Relaxed surfaces of Bi2Sn2O7 (Cc)

Miller indices refer to the conventional cell with roughly a = 13.2 Å, b = 7.6 Å, c = 13.2 Å, beta = 109.9°. A slab's termination, or an adsorbate's site, needn't be the most stable one. Unless it was free, the lattice is the bulk crystal's, which may come from another functional.

A (101) slab (24 Bi, 84 O and 24 Sn atoms), relaxed in r2SCAN with the first 44 atoms held:
132
Lattice="7.5632 0 0 0 21.6111 0 0 0 24.3318" pbc="T T F"
O 0.396 1.39 11.034
O 7.257 9.491 11.012
O 4.253 9.696 11.018
O 3.385 12.196 11.034
O 4.088 20.296 11.012
O 7.092 20.502 11.018
O 3.349 1.387 11.079
O 0.432 12.193 11.079
Sn 1.871 2.837 11.353
Sn 5.665 8.232 11.397
Sn 1.911 13.643 11.353
Sn 5.68 19.038 11.397
Bi 1.569 8.07 11.528
Bi 2.212 18.875 11.528
Bi 5.704 3.172 11.573
Bi 5.641 13.978 11.573
O 4.163 6.85 11.659
O 7.182 17.656 11.659
O 0.294 4.084 11.838
O 3.451 4.11 11.762
O 0.331 14.916 11.762
O 3.487 14.89 11.838
O 7.223 6.959 11.858
O 4.122 17.765 11.858
Bi 7.443 0.025 12.903
Bi 3.902 10.831 12.903
O 5.652 4.749 13.137
O 1.863 6.328 13.125
O 5.693 15.554 13.137
O 1.918 17.134 13.125
Bi 3.584 0.46 13.244
Sn 3.748 5.561 13.208
O 1.931 9.862 13.243
Bi 0.197 11.266 13.244
Sn 0.034 16.366 13.208
O 1.851 20.668 13.243
O 5.708 1.761 13.304
O 1.979 2.026 13.276
Sn 0.006 5.505 13.32
O 5.492 9.032 13.267
O 5.637 12.566 13.304
O 1.802 12.832 13.276
Sn 3.776 16.311 13.32
O 5.853 19.838 13.267
O 0.654 4.332 7.135
O 3.127 15.137 7.135
O 4.345 6.811 7.247
O 7 17.616 7.247
O 7.355 7.107 7.28
O 3.99 17.912 7.28
O 3.586 3.968 7.357
O 0.195 14.774 7.357
Bi 5.319 2.543 7.635
Bi 6.026 13.349 7.635
Bi 1.607 8.571 7.718
Bi 2.174 19.376 7.718
Sn 1.88 2.903 7.8
Sn 5.68 8.19 7.813
Sn 1.901 13.709 7.8
Sn 5.665 18.996 7.813
O 0.394 1.59 7.978
O 4.228 9.538 8.011
O 7.199 9.576 8.028
O 3.388 12.395 7.978
O 7.117 20.344 8.011
O 4.146 20.381 8.028
O 3.375 1.509 8.059
O 0.406 12.314 8.059
Bi 0.064 5.506 8.777
Bi 3.717 16.312 8.777
Bi 3.906 5.6 8.916
Bi 7.438 16.406 8.916
O 5.684 4.15 9.055
O 5.661 14.956 9.055
Sn 7.542 0.174 9.358
O 5.627 1.042 9.372
O 1.715 7.213 9.36
O 1.897 10.098 9.371
Sn 3.803 10.98 9.358
O 5.718 11.847 9.372
O 2.066 18.019 9.36
O 1.885 20.904 9.371
Sn 3.779 0.122 9.531
Sn 0.003 10.927 9.531
O 1.819 3.765 9.591
O 5.727 7.289 9.589
O 1.962 14.57 9.591
O 5.618 18.095 9.589
O 4.054 6.952 14.738
O 7.291 17.758 14.738
O 0.286 4.048 14.752
O 3.496 14.854 14.752
O 3.304 4.367 14.87
O 7.102 6.737 14.912
O 0.478 15.173 14.87
O 4.243 17.543 14.912
Bi 2.132 8.025 15.045
Bi 1.65 18.831 15.045
Sn 5.644 8.252 15.14
Sn 5.701 19.058 15.14
Sn 1.912 2.852 15.205
Bi 5.983 2.965 15.223
Sn 1.87 13.657 15.205
Bi 5.362 13.771 15.223
O 7.243 9.538 15.445
O 4.102 20.343 15.445
O 3.438 1.47 15.481
O 0.344 12.275 15.481
O 0.285 1.628 15.735
O 3.943 9.413 15.682
O 3.497 12.433 15.735
O 7.402 20.219 15.682
O 5.656 4.628 16.62
O 1.848 6.688 16.646
O 5.689 15.434 16.62
O 1.933 17.494 16.646
Sn 3.817 0.074 16.831
Sn 7.528 10.879 16.831
Sn 0.059 0.093 16.943
Sn 3.723 10.898 16.943
Bi 3.404 5.17 16.965
Bi 0.377 15.976 16.965
O 2.104 3.529 17.084
Bi 7.137 6.088 17.077
O 5.791 7.67 17.067
O 1.678 14.334 17.084
Bi 4.208 16.894 17.077
O 5.553 18.475 17.067
O 5.699 0.481 17.494
O 5.646 11.286 17.494
O 1.827 10.561 17.576
O 1.955 21.367 17.576

A (010) slab (24 Bi, 84 O and 24 Sn atoms), relaxed in r2SCAN with the first 62 atoms held:
132
Lattice="13.1999 0 0 -4.512 12.3826 0 0 0 26.747" pbc="T T F"
O 8.117 4.83 11.142
O -0.536 11.122 11.101
O 3.907 3.277 11.152
O 6.527 6.975 11.177
O 8.229 9.391 11.188
Bi 1.537 12.353 11.285
Bi 0.001 0.001 11.363
Sn 1.89 2.923 11.449
Sn 8.471 2.799 11.488
Sn 6.215 8.99 11.477
Sn -0.367 9.114 11.517
Bi -2.255 6.192 11.603
Bi 3.793 6.162 11.68
O 8.783 0.783 11.789
O 10.485 3.2 11.777
O 1.651 9.468 11.813
O 5.861 11.021 11.823
O -0.047 2.315 11.879
O 1.72 4.931 11.864
O 4.274 8.468 11.915
O -0.245 7.087 11.954
Bi 7.396 5.737 13.052
O -0.989 4.863 13.193
O 7.908 3.43 13.346
O 9.293 6.858 13.338
O 2.491 7.034 13.285
Bi 9.128 9.085 13.342
O -3.911 11.55 13.334
O 4.949 0.666 13.409
O 2.596 2.516 13.353
Bi 4.784 2.894 13.405
Sn 11.784 2.882 13.353
O 4.944 5.359 13.413
Sn 0.738 5.938 13.366
O 6.94 8.707 13.394
Sn 2.928 9.074 13.394
O -0.948 9.621 13.401
Sn 5.082 12.129 13.381
O 11.347 0.842 13.462
O 3.355 11.055 13.554
Bi -1.46 11.928 13.695
O 8.611 0.896 14.793
O -0.07 2.276 14.832
O 10.507 3.277 14.934
O 1.517 4.83 14.924
O 4.297 8.507 14.868
O 6.064 11.122 14.883
O -0.073 6.975 14.958
O 1.629 9.391 14.97
Bi 6.601 0.001 15.144
Bi 8.137 12.353 15.067
Sn 8.489 2.923 15.23
Sn 1.871 2.799 15.27
Sn -0.385 8.99 15.259
Sn 6.233 9.114 15.298
Bi 4.345 6.192 15.384
Bi 10.393 6.162 15.462
O 2.183 0.783 15.57
O 3.885 3.2 15.559
O 8.32 4.931 15.646
O 8.251 9.468 15.595
O -0.739 11.021 15.605
O 8.237 1.098 7.018
O -0.597 7.181 7.201
O 10.419 3.271 7.514
O 1.523 9.406 7.491
Bi 6.352 0.32 7.57
Bi 10.627 6.455 7.696
Sn 8.467 2.932 7.767
Sn -0.423 9.075 7.816
O 8.051 4.869 8.013
O -0.828 11.064 7.988
O 6.333 2.447 8.12
O -2.494 8.649 8.15
O 8.731 7.249 9.196
Bi 2.45 9.035 9.399
O 2.468 11.801 9.369
Bi 11.283 2.784 9.459
O -1.832 5.672 9.504
O 4.598 0.955 9.582
O 9.098 2.437 9.62
O 1.47 3.604 9.572
O 5.516 4.932 9.589
Bi 0.874 5.612 9.628
Sn 7.3 5.853 9.59
O 5.801 9.663 9.614
Sn -1.502 12.008 9.594
O 11.506 0.63 9.697
Sn 5.248 2.969 9.721
O 2.58 6.863 9.661
O 0.266 8.657 9.674
Sn 9.531 9.047 9.725
O -3.293 11.035 9.736
Bi 5.245 11.743 9.845
O 1.986 0.91 10.831
O 6.502 2.262 11.136
O -2.332 8.488 11.147
O 6.524 2.296 15.6
O -2.354 8.453 15.611
O 6.33 7.102 15.916
Bi 0.901 5.552 16.902
Sn 5.187 2.856 17.022
O 5.563 4.844 17.012
Sn 9.592 9.16 17.026
O 11.436 0.671 17.086
O 9.122 2.465 17.073
O 1.457 3.472 17.133
O 2.65 6.822 17.05
O 0.242 8.628 17.127
Bi 5.218 11.803 17.119
Sn 7.354 5.817 17.153
O 8.942 7.147 17.165
O 5.814 9.795 17.175
O -3.34 11.124 17.159
O 2.512 11.863 17.243
Sn -1.556 12.045 17.157
Bi 11.306 2.844 17.348
Bi 2.427 8.975 17.288
O -1.876 5.61 17.378
O 4.387 1.058 17.551
O 6.362 2.458 18.597
O -2.523 8.638 18.627
O -0.805 11.06 18.734
O 8.028 4.873 18.759
Sn 8.433 2.884 18.931
Sn -0.389 9.123 18.98
Bi 6.283 0.264 19.051
Bi 10.696 6.512 19.177
O 1.563 9.462 19.233
O 10.379 3.214 19.256
O 8.259 0.99 19.546
O -0.619 7.289 19.729

A (11-1) slab (16 Bi, 56 O and 16 Sn atoms), relaxed in r2SCAN with the first 38 atoms held:
88
Lattice="7.6066 0 0 -0.0684 13.1142 0 0 0 26.8703" pbc="T T F"
O 7.357 9.113 11.212
O 4.313 9.286 11.243
O 6.027 11.804 11.233
O 3.561 2.572 11.257
O 0.545 2.816 11.257
O 2.027 5.373 11.251
O 6.159 5.648 11.685
O 2.287 12.225 11.743
Bi 0.341 6.935 11.972
Bi -0.009 13.079 12.17
Sn 2.149 3.606 12.307
Sn 5.916 10.036 12.316
Bi 3.859 0.562 12.498
Bi 6.301 3.573 12.499
Bi 2.432 10.148 12.551
Bi 4.149 6.731 12.679
O 6.165 1.216 13.229
O 2.288 7.796 13.294
O 2.284 1.846 13.426
O 0.567 4.303 13.444
O 3.615 4.543 13.405
O 5.856 8.286 13.397
O 4.356 10.849 13.411
O 7.382 11.049 13.378
O 2.141 10.622 14.838
O 3.68 0.071 14.85
O 5.941 3.999 14.882
O 4.481 6.58 14.892
O 0.623 0.074 15.037
O 7.516 6.597 15.103
Sn 2.185 1.372 15.433
Sn 4.047 4.614 15.447
Sn 5.962 7.925 15.42
Sn 0.23 11.159 15.415
Sn 4.032 11.247 15.415
Bi 6.303 1.142 15.454
Sn 0.233 4.579 15.47
Bi 1.829 7.671 15.465
O 5.268 0.971 8.041
O 2.179 1.723 8.728
O 0.654 4.422 8.666
O 5.868 8.452 8.67
O 7.292 11.116 8.72
O 4.239 11.073 8.814
O 3.754 4.363 8.96
O 3.605 7.035 9.131
Sn 0.038 9.201 9.249
Sn 5.802 12.462 9.216
Sn 4.111 2.18 9.268
Sn 0.388 2.472 9.316
Bi 5.711 5.355 9.299
Sn 2.119 5.667 9.284
Sn 4.04 9.049 9.274
O 2.049 9.697 9.269
Bi 2.363 12.196 9.38
O 6.006 3.21 9.539
O 0.65 7.13 9.642
O 7.447 0.581 9.799
O 4.137 0.253 10.15
O 2.117 5.324 15.742
O -0.042 9.179 15.696
O 5.941 11.938 15.712
O 0.626 2.613 15.92
O 4.515 9.3 15.908
O 3.638 2.692 15.969
O 4.42 5.052 17.387
O 6.1 7.573 17.402
O 3.597 11.356 17.368
O 0.546 11.509 17.446
O 2.187 0.963 17.461
O 7.304 4.609 17.487
O 6.511 0.981 17.649
O 2.509 7.606 17.713
Bi 4.042 2.028 18.377
Bi 3.951 9.335 18.367
Bi 0.589 2.204 18.541
Sn 6.094 5.87 18.477
Bi 0.136 8.7 18.637
Bi 2.775 5.653 18.739
Sn 2.225 12.194 18.685
Bi 6.477 12.184 18.754
O 2.483 3.204 19.11
O 6.114 9.923 19.192
O 3.814 0.202 19.41
O 7.519 6.79 19.547
O 2.32 10.355 19.46
O 0.728 0.082 19.575
O 4.578 6.071 19.75

A (100) slab (16 Bi, 56 O and 16 Sn atoms), relaxed in r2SCAN with the first 38 atoms held:
88
Lattice="7.5632 0 0 0 13.179 0 0 0 26.8622" pbc="T T F"
Sn 0.034 0.029 11.404
Sn 7.529 6.618 11.404
Bi 2.212 3.048 11.468
Sn 5.68 3.256 11.454
Sn 3.787 6.508 11.464
Bi 5.351 9.637 11.468
Sn 1.883 9.846 11.454
Sn 3.776 13.098 11.464
O 1.918 0.705 11.777
O 5.645 7.294 11.777
O 4.088 4.508 11.86
O 3.475 11.097 11.86
O 7.092 4.672 11.983
O 0.471 11.262 11.983
O 7.167 0.121 13.431
O 5.853 2.838 13.445
O 0.396 6.711 13.431
O 1.71 9.427 13.445
O 4.214 0.092 13.466
O 3.349 6.682 13.466
O 1.851 3.532 13.901
O 5.712 10.121 13.901
Bi 7.443 4.52 14.179
Bi 0.12 11.109 14.179
Sn 5.692 1.122 14.523
Sn 1.871 7.712 14.523
Bi 3.584 4.68 14.707
Bi 3.979 11.27 14.707
Bi 1.859 1.27 14.896
Bi 5.704 7.86 14.896
O 5.708 5.711 15.503
O 1.856 12.3 15.503
O 4.112 1.931 15.588
O 7.269 1.866 15.636
O 1.979 5.945 15.632
O 0.294 8.455 15.636
O 3.451 8.52 15.588
O 5.584 12.534 15.632
O 1.946 0.573 7.213
O 6.73 4.253 7.162
O 5.481 7.162 7.284
O 0.194 11.01 7.492
O 3.452 11.046 7.468
Bi 4.109 8.936 7.607
O 5.628 1.061 7.908
Bi 3.405 1.723 8.144
O 2.271 7.895 8.228
Sn 1.866 12.003 8.225
Sn 5.804 5.555 8.343
Bi 7.183 2.513 8.357
Bi 0.298 9.03 8.523
Bi 5.935 12.171 8.556
Bi 2.033 5.727 8.713
O 2.099 3.302 9.34
O 5.428 9.571 9.267
O 7.381 6.244 9.402
O 0.308 12.86 9.412
O 3.307 13.132 9.432
O 5.749 3.746 9.487
O 4.11 6.029 9.464
O 1.721 10.347 9.529
O 1.891 5.989 10.89
O 0.356 8.562 10.931
O 5.673 12.514 10.894
O 7.191 1.985 10.976
O 4.132 1.95 11.221
O 3.435 8.52 11.279
O 7.487 10.997 16.779
O 5.594 8.158 17.134
O 4.064 10.794 17.144
O 1.908 1.648 17.244
O 3.335 4.168 17.429
Sn 3.631 8.829 17.546
Sn 3.923 2.132 17.566
Sn 7.488 2.14 17.597
Sn 1.917 5.658 17.628
Sn 7.433 9.072 17.622
Bi 1.681 11.968 17.637
O 0.363 4.249 17.66
Bi 6.03 5.553 17.697
Sn 5.756 11.974 17.675
O 0.261 6.887 18.038
O 7.292 0.184 18.141
O 5.71 2.948 18.07
O 1.809 9.577 18.104
O 4.304 0.24 18.16
O 3.323 6.953 18.244
O 6.235 10.281 18.837

A (11-2) slab (24 Bi, 84 O and 24 Sn atoms), relaxed in r2SCAN with the first 57 atoms held:
132
Lattice="7.6066 0 0 3.7781 16.4844 0 0 0 29.1925" pbc="T T F"
O 3.7 5.472 11.436
O 0.634 2.752 11.629
Sn 2.115 4.197 11.613
O 8.272 5.666 11.606
Bi 7.597 12.083 11.593
Bi 5.589 3.978 11.749
Bi 3.791 12.759 11.673
O 3.67 2.847 11.818
O 6.097 13.641 12.104
O 9.822 14.298 12.05
O 7.357 8.048 12.196
O 4.313 8.22 12.159
O 2.095 0.356 12.59
Sn 3.993 1.114 12.917
Sn 7.807 1.138 12.883
Sn 5.916 9.318 12.872
O 5.887 1.959 12.958
Bi 2.432 9.51 13.048
O 7.382 10.656 13.475
O 2.027 4.596 13.638
O 4.356 10.482 13.581
Bi 7.948 6.315 13.719
O 6.159 5.014 13.937
O 3.612 13.189 14.037
O 8.124 15.908 14.035
Sn 9.723 14.614 14.088
O 11.136 16.087 14.136
O 8.162 13.261 14.209
Bi 6.234 14.408 14.193
Bi 4.149 6.392 14.451
O 5.856 8.103 14.532
O 0.545 2.229 14.605
O 2.288 7.61 14.62
O 3.561 2.003 14.697
O 9.748 10.809 14.989
Sn 2.149 3.357 15.281
Sn 7.836 11.524 15.321
Sn 4.032 11.605 15.288
O 5.933 12.384 15.383
Bi 6.301 3.397 15.471
O 3.615 4.637 15.946
O 8.173 4.43 16.072
O 9.874 14.881 16.133
O 7.546 9.804 16.365
O 6.133 15.463 16.447
Sn 5.962 8.529 16.542
O 4.512 9.997 16.535
Bi 3.837 16.415 16.522
Bi 3.859 0.607 16.603
O 4.481 7.084 16.558
O 7.516 7.179 16.748
Bi 9.435 8.31 16.679
O 6.165 1.488 17.033
O 2.284 2.145 16.98
O 3.597 12.38 17.126
O 8.159 12.551 17.089
O 5.941 4.688 17.52
O 3.356 3.686 7.2
O 9.66 13.085 7.345
O 5.867 13.751 7.435
O 7.932 3.972 7.525
Sn 3.979 13.262 7.993
Sn 7.764 13.329 8.037
Sn 2.031 4.935 8.082
Bi 6.238 5.208 8.076
O 3.433 6.274 8.564
Bi 3.817 2.34 8.736
O 8.138 6.253 8.656
O 4.344 11.412 8.654
O 6.209 0.279 8.765
O 2.04 0.854 9.138
O 7.319 11.71 9.139
Bi 2.308 9.853 9.23
O 4.339 8.93 9.328
O 7.422 9.006 9.269
Sn 5.877 10.24 9.294
Bi 7.691 1.797 9.383
O 5.641 3.624 9.446
O 2.29 3.68 9.649
O 8.086 14.439 9.636
O 3.594 14.087 9.783
O 5.907 6.477 10.042
Sn 3.986 7.13 10.333
Sn 9.704 15.546 10.312
Sn 7.764 7.283 10.355
O 2.086 8.082 10.47
Bi 6.135 15.769 10.59
O 4.329 0.11 11.133
O 7.471 0.198 11.085
O 9.936 10.959 11.061
O 5.924 10.695 11.254
Sn 4.051 5.506 17.82
Sn 9.798 13.605 17.79
Sn 7.841 5.447 17.87
O 2.116 6.301 17.897
Bi 6.333 13.683 17.912
O 3.653 14.996 18.351
O 5.836 8.91 18.544
O 8.19 14.741 18.481
O 2.325 9.318 18.81
Bi 4.193 10.499 18.844
O 3.664 0.933 18.917
O 8.231 3.731 18.926
Sn 2.227 2.431 19.074
O 3.652 3.946 19.073
Bi 6.31 2.411 19.206
O 0.63 1.16 19.262
O 4.312 6.615 19.538
O 9.921 12.539 19.481
O 7.289 6.288 19.644
Bi 7.905 10.748 19.823
O 5.986 12.23 19.875
Sn 4.029 15.884 20.102
O 5.994 15.252 20.184
Sn 7.966 15.86 20.15
O 6.006 0.29 20.302
Sn 5.951 7.819 20.32
Bi 2.603 7.781 20.405
O 4.338 9.006 20.768
O 7.524 8.958 20.83
O 2.571 2.55 21.056
O 6.114 3.621 21.078
Bi 3.73 4.274 21.288
O 2.08 5.59 21.393
Sn 9.783 13.02 21.42
Bi 7.448 5.2 21.531
O 3.766 14.487 21.464
O 8.407 14.494 21.52
O 8.398 11.608 21.664
Bi 5.527 13.116 21.76
O 5.963 6.608 21.941
O 3.776 12.002 22.05

A (20-1) slab (16 Bi, 56 O and 16 Sn atoms), relaxed in r2SCAN with the first 38 atoms held:
88
Lattice="7.5632 0 0 3.7816 12.5574 0 0 0 28.2604" pbc="T T F"
O 5.492 3.534 11.821
O 5.708 11.843 11.776
Sn 5.652 1.509 11.912
Sn 7.558 7.704 11.911
Sn 3.816 7.829 11.914
O 9.543 11.983 12.004
Bi 1.923 1.454 12.309
O 3.4 9.781 12.415
O 1.931 3.912 12.56
O 5.7 8.233 12.571
O 7.904 9.648 12.598
O 4.076 1.606 13.246
O 7.233 1.686 13.237
Bi 3.902 4.634 13.29
Bi 5.994 10.422 13.46
Sn 9.462 10.61 13.551
O 3.385 6.908 13.722
O 7.995 6.866 13.738
Bi 7.761 4.512 13.829
O 1.87 0.717 14.404
O 7.869 11.498 14.522
O 10.874 11.581 14.71
O 5.637 5.015 15.03
O 9.634 9.264 15.075
Sn 3.787 0.876 15.165
Sn 7.529 1.001 15.168
Sn 9.474 7.239 15.166
O 1.802 5.155 15.258
Bi 5.641 7.184 15.563
O 7.945 2.953 15.669
O 5.645 1.405 15.825
O 5.633 9.642 15.814
O 3.441 2.82 15.852
O 3.487 7.336 16.5
O 7.894 7.416 16.491
Bi 3.661 10.364 16.544
Bi 5.351 3.595 16.714
Sn 1.883 3.783 16.805
O 4.217 7.908 7.293
Bi 4.037 5.811 7.381
O 5.891 1.879 7.812
O 3.418 0.283 8.015
O 6.115 10.185 8.207
O 2.255 6.052 8.464
Sn 4.009 2.011 8.707
Sn 5.549 8.396 8.733
Sn 7.523 2.176 8.807
O 1.896 2.63 8.818
O 5.561 6.299 8.813
Bi 9.414 8.4 9.038
O 4.247 3.99 9.073
O 7.29 4.067 9.339
O 9.347 10.546 9.442
Bi 7.269 11.391 9.57
O 7.234 8.333 9.927
O 4.027 8.676 10.026
Bi 1.69 4.78 10.142
Sn 5.696 4.902 10.322
O 7.214 1.166 10.482
O 4.178 1.287 10.536
Bi 3.516 11.245 10.662
O 9.476 7.556 11.079
O 7.302 5.775 11.267
O 4.218 5.861 11.39
O 3.249 -0.001 16.954
O 0.2 0.193 17.071
Bi 7.334 10.285 17.09
O 5.693 6.497 17.62
O 3.515 4.714 17.768
O 8.11 4.784 17.92
O 5.369 10.739 18.056
O 1.845 2.361 18.302
Sn 3.745 6.625 18.334
Sn 1.895 0.349 18.51
Sn 7.575 6.786 18.503
O 9.946 10.568 18.637
Bi 6.173 0.459 18.718
O 6.181 2.698 18.846
O 7.192 8.825 19.043
O 9.508 7.12 19.096
O 4.302 8.276 19.35
O 0.338 0.437 19.791
Bi 7.747 3.741 19.778
O 6.857 11.766 19.777
Sn 5.779 9.998 19.892
O 6.933 5.7 20.05
Bi 10.162 9.239 20.242
O 4.359 10.131 21.185

A (201) slab (24 Bi, 84 O and 24 Sn atoms), relaxed in r2SCAN with the first 57 atoms held:
132
Lattice="7.5632 0 0 3.7816 16.6374 0 0 0 29.1357" pbc="T T F"
Bi 5.704 12.183 11.617
O 3.451 13.054 12.014
O 5.853 6.982 12.142
O 7.858 13.011 12.082
Bi 7.443 8.816 12.197
O 1.851 7.796 12.307
O 3.475 1.826 12.506
O 4.163 15.745 12.537
Sn 1.883 0.513 12.595
O 0.471 2.025 12.558
Bi 3.584 9.162 12.627
Bi 5.351 0.325 12.686
O 7.223 15.806 12.755
O 5.708 10.415 12.982
O 9.543 10.68 13.014
O 7.167 4.456 13.142
O 4.214 4.442 13.185
O 5.652 13.363 13.498
Sn 5.692 5.792 13.782
Sn 3.748 14.137 13.752
Sn 7.569 14.058 13.848
O 9.427 14.904 13.845
Bi 1.859 6.068 14.073
O 4.112 6.939 14.47
O 7.269 6.896 14.538
O 1.71 0.867 14.598
Bi 7.683 2.702 14.653
O 5.712 1.681 14.763
O 3.4 9.63 14.993
O 7.869 12.349 14.962
O 3.311 12.548 15.014
Bi 3.979 3.048 15.083
Bi 5.994 10.848 15.142
Sn 9.462 11.036 15.051
O 7.904 9.691 15.211
O 1.856 4.3 15.438
O 5.584 4.566 15.47
O 4.178 14.979 15.598
O 7.131 14.965 15.641
O 1.911 7.248 15.954
Sn 3.816 8.023 16.208
Sn 5.652 16.315 16.238
Sn 7.558 7.943 16.304
O 5.7 8.789 16.302
Bi 9.486 16.591 16.529
O 3.451 0.824 16.926
O 0.294 0.782 16.994
O 9.634 11.39 17.054
Bi 3.661 13.224 17.109
O 5.633 12.204 17.219
O 4.163 3.516 17.449
O 7.257 6.234 17.418
Sn 5.665 4.921 17.507
O 4.253 6.433 17.471
Bi 7.366 13.57 17.539
Bi 1.569 4.733 17.598
O 7.223 3.577 17.667
O 3.468 13.652 7.113
O 1.847 2.497 7.214
Bi 5.201 12.495 7.433
O 8.032 14.021 7.472
Bi 3.338 3.884 7.61
O 8.073 11.179 7.61
Sn 9.441 12.633 7.745
Bi 7.204 4.849 7.804
O 3.45 11.191 7.825
O 5.693 3.318 7.868
O 5.885 6.449 8.096
O 3.264 0.019 8.235
O 1.944 5.384 8.266
O 0.073 0.136 8.486
O 5.697 10.154 8.679
Sn 1.81 1.265 8.804
O 9.471 8.8 8.779
Sn 7.677 9.756 8.919
Sn 3.746 9.64 9.041
Bi 5.926 1.557 9.097
O 5.6 13.552 9.264
Bi 7.487 14.883 9.279
O 3.287 2.704 9.493
O 7.861 2.508 9.615
O 9.506 13.076 9.698
O 7.175 5.177 10.032
O 4.111 7.939 10.046
Bi 2.209 6.45 10.098
Sn 5.696 6.65 10.085
O 7.154 8.145 10.144
Bi 3.853 15.289 10.119
O 4.143 5.307 10.316
O 1.742 0.137 10.582
O 9.521 16.38 10.598
O 7.924 10.637 10.746
O 3.431 10.585 10.812
O 5.671 2.774 11.08
Sn 3.769 3.546 11.345
Sn 7.593 3.611 11.299
Sn 9.444 11.948 11.331
O 1.905 4.409 11.48
O 5.715 15.017 17.907
O 3.471 8.948 18
O 7.887 9.062 18.01
O 9.464 14.967 18.2
O 5.628 1.056 18.557
Sn 3.685 1.877 18.669
Bi 5.984 9.957 18.667
Sn 7.529 1.919 18.809
O 1.832 2.67 18.838
Sn 9.528 10.197 18.756
O 3.43 11.54 19.375
O 5.819 5.367 19.518
O 7.808 11.229 19.517
Bi 3.67 7.437 19.66
O 0.303 0.167 19.818
Sn 5.652 15.511 19.848
O 3.335 0.218 19.892
O 1.779 5.436 20.017
O 5.627 8.36 20.013
O 7.125 14.09 20.065
Bi 9.622 15.87 20.057
O 4.06 2.984 20.323
Bi 7.438 6.69 20.335
O 2.166 8.884 20.263
O 4.069 14.379 20.514
O 6.941 2.698 20.588
Sn 5.658 4.119 21.108
Sn 7.51 12.411 21.103
Sn 3.739 12.472 21.069
Bi 2.35 3.884 21.335
O 5.616 11.984 21.661
O 9.397 12.706 21.759
O 7.022 5.375 21.906
O 4.063 4.833 22.097

A (201) slab (24 Bi, 84 O and 24 Sn atoms), relaxed in r2SCAN with the first 57 atoms held:
132
Lattice="7.5632 0 0 3.7816 16.6374 0 0 0 29.1357" pbc="T T F"
Bi 5.704 12.183 11.617
O 3.451 13.054 12.014
O 5.853 6.982 12.142
O 7.858 13.011 12.082
Bi 7.443 8.816 12.197
O 1.851 7.796 12.307
O 3.475 1.826 12.506
O 4.163 15.745 12.537
Sn 1.883 0.513 12.595
O 0.471 2.025 12.558
Bi 3.584 9.162 12.627
Bi 5.351 0.325 12.686
O 7.223 15.806 12.755
O 5.708 10.415 12.982
O 9.543 10.68 13.014
O 7.167 4.456 13.142
O 4.214 4.442 13.185
O 5.652 13.363 13.498
Sn 5.692 5.792 13.782
Sn 3.748 14.137 13.752
Sn 7.569 14.058 13.848
O 9.427 14.904 13.845
Bi 1.859 6.068 14.073
O 4.112 6.939 14.47
O 7.269 6.896 14.538
O 1.71 0.867 14.598
Bi 7.683 2.702 14.653
O 5.712 1.681 14.763
O 3.4 9.63 14.993
O 7.869 12.349 14.962
O 3.311 12.548 15.014
Bi 3.979 3.048 15.083
Bi 5.994 10.848 15.142
Sn 9.462 11.036 15.051
O 7.904 9.691 15.211
O 1.856 4.3 15.438
O 5.584 4.566 15.47
O 4.178 14.979 15.598
O 7.131 14.965 15.641
O 1.911 7.248 15.954
Sn 3.816 8.023 16.208
Sn 5.652 16.315 16.238
Sn 7.558 7.943 16.304
O 5.7 8.789 16.302
Bi 9.486 16.591 16.529
O 3.451 0.824 16.926
O 0.294 0.782 16.994
O 9.634 11.39 17.054
Bi 3.661 13.224 17.109
O 5.633 12.204 17.219
O 4.163 3.516 17.449
O 7.257 6.234 17.418
Sn 5.665 4.921 17.507
O 4.253 6.433 17.471
Bi 7.366 13.57 17.539
Bi 1.569 4.733 17.598
O 7.223 3.577 17.667
O 3.457 13.649 7.094
O 1.848 2.508 7.222
Bi 5.193 12.503 7.424
O 8.022 14.014 7.468
Bi 3.342 3.888 7.632
O 8.074 11.174 7.604
Sn 9.436 12.631 7.743
O 5.725 3.284 7.849
Bi 7.22 4.838 7.818
O 3.45 11.195 7.825
O 5.892 6.433 8.095
O 3.266 0.021 8.23
O 1.927 5.384 8.265
O 0.066 0.14 8.491
O 5.697 10.152 8.676
Sn 1.811 1.264 8.807
O 9.473 8.799 8.778
Sn 7.677 9.753 8.918
Sn 3.747 9.642 9.04
Bi 5.938 1.555 9.109
O 5.584 13.576 9.25
Bi 7.485 14.883 9.273
O 3.292 2.699 9.499
O 7.868 2.507 9.623
O 9.505 13.078 9.696
O 7.173 5.171 10.035
O 4.112 7.933 10.034
Bi 2.211 6.461 10.105
Sn 5.699 6.648 10.086
O 7.157 8.14 10.139
Bi 3.856 15.282 10.132
O 4.143 5.302 10.302
O 1.745 0.131 10.579
O 9.519 16.392 10.58
O 7.924 10.637 10.742
O 3.431 10.587 10.807
O 5.673 2.777 11.074
Sn 7.597 3.612 11.308
Sn 9.443 11.947 11.334
Sn 3.77 3.548 11.353
O 1.908 4.413 11.474
O 5.712 15.019 17.895
O 3.462 8.943 17.997
O 7.888 9.063 18.009
O 9.488 14.962 18.187
O 5.631 1.056 18.543
Sn 3.69 1.869 18.674
Bi 5.997 9.973 18.689
Sn 7.524 1.92 18.811
O 1.832 2.669 18.832
Sn 9.529 10.201 18.759
O 3.425 11.546 19.363
O 5.821 5.37 19.517
O 7.812 11.224 19.522
Bi 3.672 7.445 19.663
O 0.308 0.17 19.818
Sn 5.662 15.511 19.837
O 3.326 0.224 19.897
O 1.772 5.434 20.008
O 5.629 8.365 20.021
O 7.108 14.068 20.022
Bi 9.677 15.821 20.066
O 4.062 2.988 20.319
Bi 7.436 6.693 20.336
O 2.17 8.889 20.268
O 4.064 14.38 20.479
O 6.945 2.707 20.588
Sn 5.656 4.123 21.107
Sn 7.508 12.415 21.116
Sn 3.734 12.467 21.071
Bi 2.347 3.882 21.327
O 5.605 11.97 21.637
O 9.402 12.781 21.725
O 7.017 5.38 21.907
O 4.057 4.837 22.09
